Relaxed structures from a DFT study of these cases:
- an O vacancy with added H near the interface of amorphous SiO2 on amorphous InGaZnO4 (model 2)
- an O vacancy near the interface of amorphous SiO2 on amorphous InGaZnO4 (model 2)

They can include metastable forms and reference structures, such as a clean host or a free molecule. Learned potentials proposed many of the starting structures, and made any amorphous part.

A periodic cell (Ga20HIn20O149Si35Zn20, charge +3), relaxed in r2SCAN:
245
Lattice="11 0 0 0 11 0 0 0 26.7144" pbc="T T T"
O 4.769 3.208 0.044
In 8.449 5.795 0.082
O 3.551 9.071 0.142
Zn 9.008 1.203 0.181
O 6.991 1.474 0.217
O 7.292 3.97 0.602
Zn 10.775 3.534 0.665
O 6.75 6.918 0.708
Zn 5.87 0.151 0.933
O 6.793 9.482 0.899
O 9.703 10.526 0.854
Ga 2.569 10.504 1.103
Zn 2.736 7.555 1.226
O 9.798 7.81 1.265
Zn 2.432 2.55 1.722
O 4.035 6.235 1.696
O 4.216 0.099 1.827
O 1.463 9.189 1.821
O 9.648 2.372 1.862
O 1.086 4.046 2.078
O 9.182 5.347 2.085
Zn 10.598 0.616 2.245
O 1.565 0.878 2.22
In 8.54 9.248 2.195
Zn 10.828 6.549 2.267
In 8.037 3.484 2.626
In 5.824 6.664 2.559
O 1.584 6.824 2.937
O 3.535 3.275 3.076
In 2.945 5.243 3.2
O 6.714 2.092 3.433
O 7.568 7.698 3.408
Ga 4.66 10.33 3.5
O 9.121 10.864 3.482
Ga 1.689 8.583 3.615
O 6.918 5.133 3.666
O 3.611 8.819 3.706
O 6.484 10.281 3.733
Ga 8.638 6.064 3.807
In 0.262 3.492 3.89
Zn 4.922 2.431 4.074
Zn 2.044 0.746 4.15
Ga 7.54 0.728 4.366
O 9.359 4.079 4.421
O 4.589 6.311 4.393
O 10.175 6.833 4.433
O 3.94 0.66 4.572
O 0.976 10.021 4.595
O 0.61 1.766 4.945
Zn 7.026 8.743 5.041
Zn 10.24 0.137 5.125
O 1.707 4.676 5.169
Ga 5.901 5.228 5.326
Ga 3.836 7.78 5.384
O 1.902 7.805 5.523
O 8.779 1.398 5.621
O 4.743 3.741 5.627
O 5.157 9.104 5.928
O 8.447 9.608 6.044
In 0.362 6.334 6.09
O 6.838 6.841 6.123
Ga 2.99 3.731 6.205
O 6.292 1.019 6.338
In 9.206 3.33 6.441
O 7.191 4.299 6.415
Ga 1.214 9.463 6.418
In 4.436 0.138 6.62
O 2.822 1.93 6.727
O 4.148 6.751 6.957
O 0.1 10.933 6.984
O 9.685 5.389 7.119
Zn 8.005 0.478 7.249
Ga 1.04 1.505 7.159
O 2.79 9.921 7.237
Zn 6.295 2.768 7.279
Ga 7.893 5.871 7.295
Zn 5.68 7.898 7.374
O 0.037 2.996 7.505
O 0.045 8.344 7.506
Ga 9.259 8.882 7.463
O 2.927 4.262 8.007
O 8.21 2.356 8.134
O 1.273 6.195 8.143
Ga 3.194 6.162 8.364
Zn 0.908 4.32 8.534
O 8.493 7.509 8.463
O 8.644 10.222 8.687
O 4.503 0.555 8.78
Zn 3.494 2.463 8.802
O 5.491 3.041 9.017
O 7.312 5.353 9.021
O 1.671 1.226 9.069
O 5.744 8.381 9.207
Ga 0.855 7.751 9.252
In 2.875 10.285 9.274
H 5.505 7.49 9.544
O 2.759 7.797 9.575
O 4.518 5.984 9.719
Zn 10.284 10.581 9.696
Ga 8.676 2.782 9.826
Ga 5.787 4.643 9.824
Ga 8.91 6.114 9.778
In 7.548 8.948 10.087
O 0.903 9.585 10.061
O 9.911 1.438 10.347
O 9.408 4.402 10.394
O 10.65 6.895 10.412
Ga 0.728 1.938 10.476
O 1.129 3.772 10.481
In 5.264 1.276 10.708
O 3.659 2.667 10.842
O 7.416 2.127 11.099
Ga 3.737 7.091 11.123
O 8.137 7.11 11.192
O 3.633 10.683 11.248
O 9.24 9.631 11.315
O 6.484 10.454 11.267
Zn 10.962 5.012 11.444
Ga 2.731 3.94 11.675
O 6.008 4.64 11.663
In 8.316 0.415 11.924
O 2.793 5.746 11.939
O 0.889 1.008 12.035
O 5.357 7.572 12.083
In 1.734 10.106 12.097
In 9.829 7.831 12.351
O 2.879 8.37 12.425
In 4.907 9.559 12.52
In 6.895 6.21 12.595
Zn 6.754 3.189 12.698
O 0.02 6.107 13.043
O 5.577 1.755 13.06
O 1.792 3.621 13.195
Zn 1.828 6.971 13.201
O 0.235 9 13.442
O 7.845 4.455 13.738
O 8.239 0.198 13.918
In 1.028 1.818 13.945
O 8.199 7.282 13.87
O 10.225 3.183 13.969
O 1.835 10.839 14.208
O 4.937 10.528 14.285
Si 5.048 1.117 14.464
In 0.72 4.763 14.626
Si 8.953 3.811 14.741
O 3.6 1.838 14.835
Si 0.649 9.898 14.762
O 10.531 0.004 15.201
O 1.822 6.501 15.222
Si 8.919 10.69 15.259
Si 7.986 7.797 15.383
O 6.367 8.223 15.462
O 3.643 8.322 15.534
O 8.9 9.086 15.538
O 8.207 2.814 15.729
O 1.443 3.069 15.697
O 5.951 1.515 15.776
O 9.772 4.934 15.761
Si 4.997 7.678 15.968
O 1.084 8.943 15.987
Si 2.999 2.725 16.05
O 3.914 4.063 16.201
Si 2.166 7.771 16.165
O 8.216 0.331 16.546
Si 7.361 1.695 16.534
O 8.207 6.758 16.591
O 4.979 6.346 16.747
Si 9.244 5.645 17.19
O 2.915 1.896 17.415
Si 4.617 4.863 17.403
O 2.533 7.551 17.699
O 6.035 4.342 17.85
O 7.286 2.155 18.075
O 8.559 4.525 18.09
O 10.403 6.328 18.076
O 0.614 0.791 18.358
Si 7.286 3.673 18.62
O 3.638 4.958 18.647
Si 1.909 1.767 18.671
O 1.347 3.198 19.174
Si 2.505 7.946 19.295
O 9.841 9.768 19.263
O 2.94 9.474 19.519
Si 10.785 0.074 19.574
Si 10.752 6.573 19.688
O 2.876 1.107 19.786
O 1.033 7.546 19.773
O 3.579 7.072 20.099
O 7.225 3.743 20.208
Si 3.748 5.475 20.198
O 9.835 1.151 20.343
O 0.038 5.13 20.377
O 9.588 7.426 20.424
Si 2.535 10.706 20.513
Si 1.18 3.978 20.593
Si 9.228 9.005 20.61
O 0.937 10.624 20.635
O 5.186 5.225 20.81
O 2.561 4.737 20.986
O 7.639 9.09 20.957
Si 6.41 4.401 21.451
O 0.922 2.855 21.731
Si 9.348 0.606 21.807
O 9.788 9.992 21.824
O 7.729 0.567 21.923
O 3.197 10.714 21.954
Si 7.19 10.04 22.232
O 5.787 3.206 22.324
O 7.324 5.409 22.28
O 5.599 9.908 22.319
O 10.033 1.51 22.951
Si 4.368 10.646 23.047
Si 0.457 2.264 23.165
O 8.761 7.406 23.327
O 9.635 5.009 23.414
Si 8.254 5.87 23.523
O 4.901 1.071 23.583
Si 5.297 2.621 23.723
O 7.82 9.74 23.704
O 1.384 1.229 24.04
O 0.494 3.487 24.205
O 3.939 3.366 24.263
O 0.958 6.01 24.31
Si 8.865 8.668 24.34
O 3.784 9.845 24.312
Si 10.795 4.893 24.506
O 6.463 2.874 24.832
O 10.329 9.141 24.76
O 7.574 5.64 24.942
O 3.257 7.296 24.861
Si 2.066 6.357 25.431
O 5.6 8.374 25.427
Si 4.006 8.65 25.359
Si 1.207 1.286 25.664
Si 3.47 3.533 25.791
O 8.19 8.21 25.777
O 2.725 4.946 26.004
O 10.27 4.892 26.067
O 10.794 1.861 26.216
O 2.396 2.348 26.316
O 1.524 10.83 26.302
Si 6.383 2.947 26.452
Si 6.759 8.268 26.516
O 1.323 7.157 26.631
In 0.012 9.008 26.693

A periodic cell (Ga20HIn20O149Si35Zn20, charge +1), relaxed in r2SCAN:
245
Lattice="11 0 0 0 11 0 0 0 26.7144" pbc="T T T"
In 8.426 5.823 0.096
O 3.524 9.102 0.118
In 10.993 9.064 0.059
Zn 9.022 1.19 0.212
O 6.979 1.499 0.153
Zn 10.737 3.535 0.597
O 7.23 4.004 0.553
O 6.725 6.947 0.736
O 6.791 9.519 0.902
Zn 5.887 0.206 0.952
O 9.735 10.576 0.986
Ga 2.54 10.561 1.077
Zn 2.68 7.614 1.223
O 9.724 7.83 1.283
Zn 2.344 2.578 1.732
O 3.956 6.277 1.683
O 4.224 0.081 1.775
O 9.544 2.439 1.776
O 1.438 9.213 1.789
O 1.014 4.111 2.015
O 1.613 0.874 2.149
O 9.082 5.354 2.098
Zn 10.706 6.58 2.338
In 8.48 9.255 2.254
Zn 10.552 0.752 2.434
In 7.897 3.467 2.575
In 5.729 6.68 2.573
O 1.478 6.871 2.938
O 3.488 3.348 3.017
In 2.822 5.281 3.164
O 6.602 2.039 3.358
Ga 4.552 10.287 3.44
O 7.46 7.671 3.459
O 8.923 10.837 3.541
Ga 1.595 8.632 3.608
O 6.751 5.103 3.654
O 3.501 8.786 3.681
In 0.046 3.628 3.785
Ga 8.488 6.017 3.83
O 6.35 10.215 3.754
Zn 4.822 2.425 4.007
Zn 1.902 0.845 4.234
O 0.142 1.657 4.243
Ga 7.352 0.693 4.408
O 9.136 4.095 4.402
O 4.443 6.287 4.405
O 10.054 6.779 4.419
O 3.848 0.659 4.456
O 0.894 10.036 4.609
Zn 10.068 0.123 5.142
O 1.522 4.67 5.078
Zn 6.866 8.713 5.112
Ga 5.734 5.196 5.337
Ga 3.685 7.751 5.401
O 1.754 7.805 5.55
O 4.58 3.667 5.62
O 8.601 1.359 5.656
O 4.984 9.048 5.923
Ga 2.752 3.605 6.073
In 0.218 6.359 6.106
O 8.273 9.58 6.137
O 6.138 1.008 6.219
O 2.342 1.795 6.247
O 6.653 6.801 6.188
In 8.989 3.273 6.399
O 7.037 4.299 6.425
In 4.272 0.114 6.471
Ga 1.065 9.479 6.453
O 10.943 10.951 6.927
O 3.921 6.703 6.981
O 9.557 5.336 7.116
Zn 6.08 2.753 7.204
O 2.657 9.952 7.239
Zn 7.797 0.423 7.281
Ga 0.869 1.463 7.374
O 10.851 2.99 7.364
Ga 7.761 5.861 7.357
Zn 5.484 7.797 7.462
O 10.845 8.317 7.486
Ga 9.043 8.898 7.615
O 2.728 4.089 7.849
O 7.959 2.32 8.133
Ga 2.941 5.9 8.266
O 1.049 6.127 8.254
O 8.306 7.442 8.509
O 4.387 0.722 8.561
Zn 0.074 4.437 8.599
O 8.301 10.178 8.799
Zn 3.272 2.521 8.887
O 5.401 8.899 8.944
O 5.364 3.152 8.966
O 1.634 1.395 9.06
O 7.141 5.332 9.075
In 3.504 9.835 9.136
Ga 0.584 7.791 9.267
O 2.491 7.919 9.566
O 4.169 5.861 9.676
Ga 8.552 2.755 9.796
Ga 5.602 4.724 9.881
Ga 8.608 6.177 9.949
O 9.901 1.554 10.09
O 9.435 4.43 10.125
O 0.26 9.475 10.097
Zn 9.716 10.639 10.066
In 6.986 8.973 10.246
In 5.328 1.458 10.334
Ga 0.639 2.002 10.465
O 1.073 3.839 10.526
O 10.401 6.902 10.542
O 3.721 2.719 10.889
Ga 3.561 7.171 10.965
O 3.325 10.676 11.03
O 7.345 2.198 11.148
O 7.803 7.129 11.35
O 6.026 10.707 11.257
Zn 10.878 5.076 11.453
Ga 2.71 4.005 11.628
O 5.188 7.997 11.569
O 8.622 9.733 11.564
O 5.974 4.833 11.713
In 1.438 10.046 11.701
O 0.699 0.992 11.978
O 2.863 5.788 11.993
O 2.69 8.381 12.349
In 9.582 7.944 12.363
In 7.562 0.397 12.479
In 4.386 9.736 12.566
Zn 6.787 3.443 12.667
In 6.209 6.606 12.816
O 0.072 5.923 13.147
O 2.023 3.462 13.205
Zn 1.75 6.941 13.191
O 0.186 8.991 13.313
O 6.282 1.881 13.597
In 1.182 1.663 13.873
O 8.249 4.458 13.914
H 8.435 5.444 13.882
O 2.09 10.697 13.86
O 8.476 7.111 13.998
O 10.441 2.969 14.138
O 5.479 10.508 14.085
O 8.612 0.193 14.156
Si 0.946 9.773 14.549
In 0.998 4.608 14.628
Si 5.496 0.992 14.722
O 3.98 1.54 14.993
Si 9.253 3.631 14.96
O 2.093 6.321 15.179
O 4.039 8.058 15.219
O 10.962 10.894 15.23
Si 5.447 7.236 15.257
Si 9.345 10.611 15.422
Si 8.258 7.75 15.482
O 1.732 2.836 15.644
O 6.701 8.199 15.636
O 9.241 9.009 15.645
O 1.522 8.799 15.673
O 8.278 2.739 15.831
O 10.078 4.726 15.945
Si 2.621 7.648 15.955
O 6.296 1.056 16.143
Si 3.268 2.526 16.069
O 4.207 3.837 16.138
O 5.319 6.115 16.407
O 8.518 6.654 16.644
O 8.815 0.332 16.762
Si 7.72 1.515 16.752
Si 4.915 4.788 17.231
Si 9.498 5.553 17.287
O 3.126 1.825 17.501
O 2.86 7.606 17.535
O 6.239 4.167 17.869
O 10.645 6.269 18.146
O 8.771 4.481 18.215
O 0.756 0.795 18.334
O 7.629 2.056 18.262
O 3.876 5.022 18.433
Si 2.043 1.768 18.689
Si 7.499 3.605 18.702
O 1.468 3.213 19.145
Si 2.76 7.992 19.11
O 9.92 9.779 19.248
O 3.151 9.527 19.401
Si 10.913 0.055 19.523
O 1.277 7.626 19.617
Si 0.021 6.631 19.706
O 2.934 1.137 19.884
Si 3.978 5.505 19.985
O 3.773 7.098 19.972
O 10.008 1.164 20.303
O 7.414 3.697 20.296
O 0.333 5.224 20.457
O 9.866 7.473 20.483
O 1.056 10.505 20.541
Si 2.653 10.656 20.463
Si 1.419 4.014 20.565
O 5.427 5.287 20.585
Si 9.39 9.022 20.629
O 2.862 4.703 20.827
O 7.798 9.065 20.986
Si 6.513 4.451 21.413
O 1.133 2.931 21.736
Si 9.475 0.648 21.758
O 9.926 10.044 21.827
O 7.854 0.583 21.856
O 3.271 10.576 21.922
Si 7.311 10.065 22.207
O 5.747 3.342 22.286
O 7.354 5.488 22.282
O 5.717 9.945 22.287
O 10.128 1.613 22.868
Si 4.454 10.652 22.997
Si 0.558 2.34 23.129
O 4.913 1.135 23.428
O 9.638 5.028 23.399
O 8.816 7.446 23.365
Si 8.279 5.917 23.533
Si 5.268 2.682 23.655
O 7.9 9.802 23.701
O 1.434 1.279 24.012
O 3.899 3.378 24.222
O 0.538 3.55 24.184
O 0.945 6.072 24.283
O 3.903 9.915 24.313
Si 8.893 8.708 24.381
Si 10.802 4.938 24.489
O 6.434 2.908 24.77
O 3.23 7.37 24.812
O 10.339 9.192 24.831
O 7.582 5.68 24.94
Si 2.055 6.42 25.405
O 5.593 8.361 25.442
Si 4.01 8.692 25.351
Si 1.201 1.311 25.634
Si 3.438 3.565 25.755
O 8.171 8.244 25.787
O 2.734 5.003 25.947
O 10.255 4.933 26.039
O 10.77 1.872 26.149
O 1.526 10.854 26.245
O 2.354 2.406 26.286
Si 6.355 2.964 26.392
Si 6.746 8.291 26.539
O 1.303 7.197 26.606
O 4.744 3.222 26.702

A periodic cell (Ga20HIn20O149Si35Zn20, charge +1), relaxed in r2SCAN:
245
Lattice="11 0 0 0 11 0 0 0 26.7144" pbc="T T T"
In 8.432 5.824 0.116
In 10.99 9.043 0.054
O 3.513 9.088 0.109
Zn 9.024 1.169 0.217
O 6.981 1.491 0.157
Zn 10.733 3.518 0.603
O 7.23 3.995 0.566
O 6.726 6.945 0.744
O 6.78 9.51 0.91
Zn 5.884 0.201 0.951
O 9.734 10.551 0.991
Ga 2.537 10.54 1.074
Zn 2.683 7.592 1.22
O 9.719 7.797 1.274
Zn 2.347 2.559 1.724
O 3.96 6.261 1.69
O 4.222 0.059 1.777
O 9.547 2.414 1.788
O 1.442 9.19 1.795
O 1.016 4.088 2.019
O 1.612 0.854 2.148
O 9.087 5.33 2.114
Zn 10.71 6.56 2.343
In 8.476 9.229 2.252
Zn 10.553 0.726 2.439
In 7.898 3.443 2.583
In 5.735 6.655 2.581
O 1.482 6.846 2.943
O 3.499 3.326 3.003
In 2.83 5.257 3.171
O 6.606 2.011 3.369
Ga 4.558 10.266 3.44
O 7.467 7.645 3.47
O 8.93 10.802 3.548
Ga 1.607 8.605 3.615
O 6.76 5.077 3.668
O 3.513 8.765 3.699
In 0.055 3.6 3.789
Ga 8.494 5.991 3.845
O 6.353 10.184 3.762
Zn 4.82 2.401 4.007
Zn 1.912 0.813 4.221
O 0.159 1.631 4.259
Ga 7.355 0.661 4.415
O 9.145 4.064 4.413
O 4.455 6.265 4.412
O 10.062 6.75 4.43
O 3.85 0.632 4.463
O 0.903 10.008 4.616
Zn 10.082 0.092 5.145
O 1.535 4.638 5.088
Zn 6.871 8.686 5.119
Ga 5.739 5.168 5.351
Ga 3.699 7.728 5.416
O 4.586 3.641 5.617
O 1.766 7.777 5.555
O 8.609 1.319 5.659
O 5.001 9.019 5.954
Ga 2.769 3.594 6.103
In 0.232 6.326 6.109
O 6.147 0.949 6.226
O 6.672 6.758 6.209
O 8.28 9.528 6.157
O 2.386 1.774 6.287
In 9.007 3.234 6.401
O 7.036 4.255 6.446
In 4.261 0.089 6.486
Ga 1.067 9.444 6.462
O 10.96 10.927 6.931
O 3.949 6.672 6.982
O 9.563 5.299 7.131
Zn 6.108 2.68 7.197
Zn 7.822 0.363 7.29
O 2.661 9.896 7.259
Ga 0.892 1.432 7.377
O 10.873 2.958 7.364
Ga 7.766 5.802 7.379
Zn 5.513 7.767 7.479
O 10.848 8.288 7.501
Ga 9.037 8.831 7.636
O 2.764 4.09 7.877
O 7.988 2.27 8.117
O 1.064 6.101 8.214
Ga 2.959 5.922 8.293
O 8.285 7.379 8.544
O 4.395 0.631 8.587
Zn 0.107 4.412 8.589
O 8.324 10.116 8.817
Zn 3.29 2.489 8.885
O 5.36 3.034 8.958
O 5.41 8.758 9.041
O 1.646 1.384 9.072
O 7.193 5.221 9.121
In 3.529 9.741 9.148
Ga 0.639 7.755 9.268
O 2.567 7.78 9.565
O 4.243 5.817 9.665
Ga 8.561 2.703 9.781
Ga 5.61 4.626 9.791
Ga 8.681 6.112 9.952
O 9.889 1.482 10.119
O 9.479 4.361 10.122
O 0.389 9.458 10.094
Zn 9.777 10.541 10.055
In 7.024 8.854 10.325
In 5.257 1.344 10.41
Ga 0.62 1.98 10.453
O 1.075 3.829 10.502
O 10.455 6.862 10.486
O 3.735 2.72 10.911
Ga 3.741 7.117 11.001
O 3.437 10.623 11.047
O 7.326 2.192 11.114
O 6.091 10.627 11.289
O 7.936 6.976 11.42
Zn 10.855 5.026 11.475
Ga 2.642 3.944 11.641
O 8.691 9.641 11.552
O 5.834 4.763 11.749
O 5.359 7.882 11.713
In 1.527 10.061 11.732
O 0.74 1.001 11.977
H 4.909 4.876 12.06
O 3.156 5.666 12.079
O 2.768 8.31 12.299
In 7.656 0.378 12.403
In 9.728 7.87 12.398
In 4.477 9.634 12.612
Zn 6.922 3.354 12.715
O 0.12 6.039 13.069
In 6.641 6.541 13.089
O 1.833 3.526 13.185
Zn 1.927 6.84 13.186
O 0.246 9.054 13.315
O 6.194 1.769 13.467
O 8.084 4.573 13.643
O 2.158 10.729 13.834
In 1.052 1.706 13.893
O 8.764 0.384 14.042
O 8.446 7.506 14.038
O 10.307 3.128 14.127
O 5.383 10.463 14.202
Si 1.017 9.823 14.538
Si 5.462 0.989 14.703
In 0.846 4.657 14.673
Si 9.027 3.877 14.772
O 3.988 1.641 14.993
O 0.053 0.002 15.186
O 2.025 6.333 15.192
O 4.013 7.996 15.181
Si 5.465 7.257 15.346
Si 9.414 10.841 15.375
O 1.675 2.872 15.621
Si 8.213 8.029 15.554
O 8.064 3.029 15.734
O 6.622 8.336 15.736
O 1.54 8.849 15.688
O 9.889 4.94 15.816
O 9.168 9.299 15.766
Si 2.599 7.655 15.958
O 6.341 1.109 16.078
Si 3.222 2.599 16.051
O 4.093 3.96 16.142
O 5.306 6.194 16.548
O 8.96 0.717 16.635
Si 7.714 1.738 16.658
O 8.524 6.931 16.696
Si 9.412 5.709 17.227
Si 4.815 4.845 17.285
O 3.095 1.891 17.482
O 2.857 7.619 17.536
O 6.09 4.151 17.936
O 8.618 4.676 18.144
O 10.643 6.269 18.097
O 7.645 2.186 18.201
O 0.746 0.828 18.329
O 3.769 5.059 18.485
Si 2.031 1.802 18.683
Si 7.44 3.708 18.685
Si 2.738 8.008 19.112
O 1.452 3.238 19.161
O 9.906 9.816 19.223
O 3.123 9.546 19.392
Si 10.899 0.089 19.515
O 1.25 7.632 19.594
Si 10.989 6.638 19.662
O 2.935 1.157 19.861
Si 3.918 5.534 20.037
O 3.739 7.131 20.009
O 9.989 1.188 20.305
O 7.41 3.774 20.284
O 0.28 5.238 20.436
O 9.831 7.49 20.425
O 1.042 10.543 20.538
Si 2.64 10.683 20.452
Si 1.373 4.037 20.578
O 5.367 5.291 20.63
Si 9.369 9.04 20.592
O 2.799 4.744 20.886
O 7.779 9.076 20.961
Si 6.488 4.468 21.423
O 1.083 2.944 21.741
O 7.834 0.585 21.849
Si 9.456 0.652 21.751
O 9.907 10.046 21.802
O 3.265 10.607 21.91
Si 7.297 10.065 22.193
O 5.762 3.317 22.282
O 7.313 5.5 22.314
O 5.704 9.937 22.278
O 10.105 1.598 22.879
Si 4.445 10.648 22.991
Si 0.532 2.334 23.134
O 4.921 1.12 23.449
O 9.614 5.018 23.415
O 8.81 7.441 23.372
Si 8.261 5.917 23.551
Si 5.278 2.67 23.656
O 7.893 9.797 23.685
O 1.419 1.273 24.009
O 3.908 3.369 24.219
O 0.514 3.535 24.198
O 0.93 6.056 24.287
O 3.886 9.894 24.295
Si 8.884 8.71 24.377
Si 10.784 4.926 24.499
O 6.442 2.906 24.774
O 3.223 7.353 24.808
O 10.332 9.192 24.828
O 7.576 5.69 24.967
Si 4.001 8.678 25.341
Si 2.049 6.403 25.402
O 5.584 8.352 25.444
Si 1.198 1.298 25.632
Si 3.44 3.551 25.75
O 8.162 8.262 25.788
O 2.73 4.987 25.944
O 10.249 4.922 26.054
O 10.769 1.855 26.16
O 1.523 10.839 26.243
O 2.357 2.389 26.281
Si 6.358 2.959 26.396
Si 6.738 8.287 26.54
O 1.302 7.18 26.607
O 4.745 3.211 26.7

A periodic cell (Ga20HIn20O149Si35Zn20, charge +1), relaxed in r2SCAN:
245
Lattice="11 0 0 0 11 0 0 0 26.7144" pbc="T T T"
In 8.429 5.828 0.104
O 3.519 9.106 0.111
In 10.992 9.062 0.061
Zn 9.022 1.188 0.216
O 6.98 1.501 0.156
Zn 10.736 3.533 0.6
O 7.228 4.007 0.559
O 6.725 6.951 0.74
O 6.789 9.521 0.906
Zn 5.889 0.21 0.958
O 9.734 10.573 0.992
Ga 2.54 10.561 1.077
Zn 2.682 7.616 1.223
O 9.722 7.824 1.283
Zn 2.341 2.576 1.736
O 3.957 6.28 1.685
O 4.224 0.076 1.776
O 9.543 2.438 1.781
O 1.439 9.211 1.79
O 1.011 4.11 2.019
O 9.081 5.352 2.107
O 1.614 0.871 2.151
Zn 10.705 6.578 2.345
In 8.478 9.252 2.258
Zn 10.551 0.749 2.438
In 7.895 3.467 2.579
In 5.73 6.677 2.577
O 1.476 6.871 2.942
O 3.489 3.348 3.015
In 2.821 5.28 3.164
O 6.601 2.034 3.355
Ga 4.552 10.285 3.442
O 7.46 7.669 3.466
O 8.92 10.831 3.547
Ga 1.594 8.631 3.61
O 6.751 5.1 3.663
O 3.499 8.785 3.686
In 0.041 3.626 3.788
Ga 8.487 6.015 3.84
O 6.349 10.211 3.76
Zn 4.822 2.423 4.005
Zn 1.901 0.842 4.235
O 0.139 1.654 4.241
Ga 7.348 0.691 4.414
O 9.134 4.097 4.413
O 4.446 6.288 4.406
O 10.055 6.777 4.427
O 3.849 0.657 4.456
O 0.892 10.035 4.61
Zn 10.066 0.125 5.144
O 1.522 4.667 5.075
Zn 6.866 8.712 5.12
Ga 5.729 5.196 5.346
Ga 3.683 7.75 5.403
O 4.578 3.663 5.615
O 1.751 7.806 5.557
O 8.6 1.362 5.657
O 4.981 9.046 5.93
Ga 2.751 3.595 6.063
In 0.217 6.356 6.112
O 6.138 1.004 6.219
O 2.336 1.788 6.239
O 6.658 6.805 6.201
O 8.268 9.571 6.155
In 8.981 3.279 6.407
O 7.025 4.302 6.445
In 4.27 0.113 6.473
Ga 1.062 9.479 6.456
O 10.939 10.952 6.927
O 3.928 6.691 6.973
O 9.543 5.353 7.141
Zn 6.078 2.742 7.216
O 2.654 9.952 7.242
Zn 7.8 0.422 7.285
Ga 0.862 1.468 7.369
O 10.853 3.002 7.354
Ga 7.745 5.862 7.383
Zn 5.479 7.797 7.468
O 10.837 8.323 7.503
Ga 9.033 8.894 7.639
O 2.733 4.071 7.84
O 7.959 2.32 8.13
Ga 2.945 5.877 8.248
O 1.059 6.124 8.231
O 4.397 0.715 8.568
Zn 0.07 4.442 8.605
O 8.272 7.465 8.573
O 8.305 10.19 8.81
Zn 3.276 2.503 8.88
O 5.358 3.129 8.979
O 5.398 8.882 8.961
O 1.632 1.385 9.051
O 7.126 5.337 9.1
In 3.51 9.839 9.137
Ga 0.593 7.788 9.262
O 2.494 7.925 9.56
O 4.157 5.843 9.667
Ga 8.551 2.733 9.798
Ga 5.587 4.699 9.89
Ga 8.6 6.151 9.983
O 9.914 1.544 10.068
O 9.426 4.408 10.133
Zn 9.726 10.63 10.076
In 7.002 8.946 10.247
O 0.254 9.446 10.157
In 5.309 1.454 10.378
Ga 0.645 2.013 10.453
O 1.071 3.855 10.498
O 10.408 6.874 10.496
O 3.676 2.699 10.889
Ga 3.568 7.171 10.943
O 3.35 10.685 11.034
O 7.356 2.181 11.148
O 6.038 10.683 11.257
Zn 10.864 5.051 11.459
O 7.857 7.056 11.459
Ga 2.708 4.018 11.625
O 5.21 7.956 11.561
O 8.625 9.691 11.566
O 5.929 4.75 11.715
In 1.461 10.081 11.722
O 0.692 1.017 11.974
O 2.9 5.796 12.002
In 9.676 7.927 12.315
O 2.704 8.395 12.341
In 7.572 0.393 12.469
In 4.42 9.714 12.552
Zn 6.94 3.463 12.718
In 6.166 6.503 12.798
O 0.054 6.008 13.098
O 1.927 3.522 13.173
Zn 1.786 6.943 13.188
O 0.184 9.018 13.335
O 6.255 1.854 13.539
In 1.133 1.71 13.873
O 8.194 4.522 13.85
O 2.067 10.744 13.862
H 8.555 6.089 14.044
O 8.626 0.173 14.139
O 10.4 3.029 14.145
O 5.444 10.494 14.107
O 8.63 7.095 14.155
In 0.917 4.645 14.631
Si 0.947 9.805 14.563
Si 5.476 1 14.692
Si 9.144 3.713 14.882
O 3.966 1.572 14.959
O 2.06 6.338 15.171
Si 5.453 7.218 15.232
O 4.042 8.03 15.181
O 10.957 10.911 15.26
Si 9.34 10.642 15.436
O 1.731 2.886 15.623
Si 8.257 7.779 15.631
O 6.699 8.2 15.612
O 1.548 8.832 15.676
O 9.224 9.041 15.709
O 8.25 2.793 15.83
O 10 4.805 15.905
Si 2.624 7.656 15.942
Si 3.263 2.551 16.047
O 6.279 1.084 16.112
O 4.228 3.842 16.141
O 5.329 6.123 16.401
Si 7.693 1.562 16.729
O 8.795 0.383 16.753
O 8.472 6.694 16.792
Si 4.929 4.797 17.233
Si 9.491 5.546 17.313
O 3.108 1.834 17.471
O 2.883 7.61 17.52
O 6.265 4.219 17.882
O 10.668 6.25 18.142
O 8.804 4.451 18.242
O 0.753 0.802 18.323
O 7.586 2.064 18.254
O 3.884 5.025 18.431
Si 2.042 1.775 18.671
Si 7.503 3.608 18.713
O 1.47 3.218 19.143
Si 2.773 7.995 19.097
O 9.923 9.784 19.239
O 3.163 9.53 19.389
Si 10.916 0.06 19.513
O 1.288 7.63 19.597
Si 0.036 6.63 19.701
O 2.942 1.14 19.858
Si 3.985 5.508 19.984
O 3.779 7.1 19.966
O 10.013 1.167 20.298
O 7.415 3.693 20.308
Si 2.662 10.663 20.446
O 0.347 5.231 20.465
O 9.879 7.476 20.47
O 1.066 10.51 20.526
Si 1.428 4.014 20.565
O 5.433 5.293 20.591
Si 9.399 9.024 20.621
O 2.873 4.701 20.825
O 7.808 9.063 20.982
Si 6.511 4.451 21.421
O 1.141 2.931 21.736
O 7.86 0.581 21.85
Si 9.481 0.649 21.752
O 9.936 10.045 21.818
O 3.281 10.592 21.905
Si 7.317 10.064 22.201
O 5.74 3.341 22.29
O 7.35 5.485 22.294
O 5.723 9.944 22.279
O 10.133 1.613 22.863
Si 4.459 10.651 22.989
Si 0.562 2.341 23.129
O 4.921 1.129 23.436
O 9.636 5.026 23.405
O 8.818 7.444 23.369
Si 8.279 5.916 23.541
Si 5.267 2.679 23.66
O 7.906 9.802 23.695
O 1.434 1.278 24.014
O 3.896 3.37 24.226
O 0.538 3.548 24.185
O 0.944 6.07 24.286
O 3.898 9.904 24.296
Si 8.894 8.708 24.382
Si 10.802 4.936 24.493
O 6.434 2.911 24.773
O 3.232 7.365 24.814
O 10.341 9.191 24.832
O 7.584 5.683 24.951
Si 4.009 8.691 25.346
Si 2.055 6.417 25.408
O 5.593 8.365 25.444
Si 1.199 1.31 25.636
Si 3.437 3.562 25.759
O 8.17 8.251 25.789
O 10.256 4.932 26.044
O 2.733 5 25.951
O 10.767 1.871 26.151
O 1.523 10.853 26.246
O 2.352 2.404 26.291
Si 6.355 2.967 26.396
Si 6.745 8.295 26.541
O 1.304 7.195 26.608
O 4.744 3.22 26.705
